Relaxed crystal structures

Li2MnF4 (C2/c), relaxed in r2SCAN+U:
{"group": "C2/c", "cell": {"a": 10.161, "b": 5.651, "c": 5.315, "beta": 94.05}, "sites": [["Li", "8f", 0.2055, 0.1463, 0.2838], ["Mn", "4e", 0, 0.6633, 0.25], ["F", "8f", 0.1175, 0.3863, 0.0912], ["F", "8f", 0.1488, 0.1297, 0.6138]]}
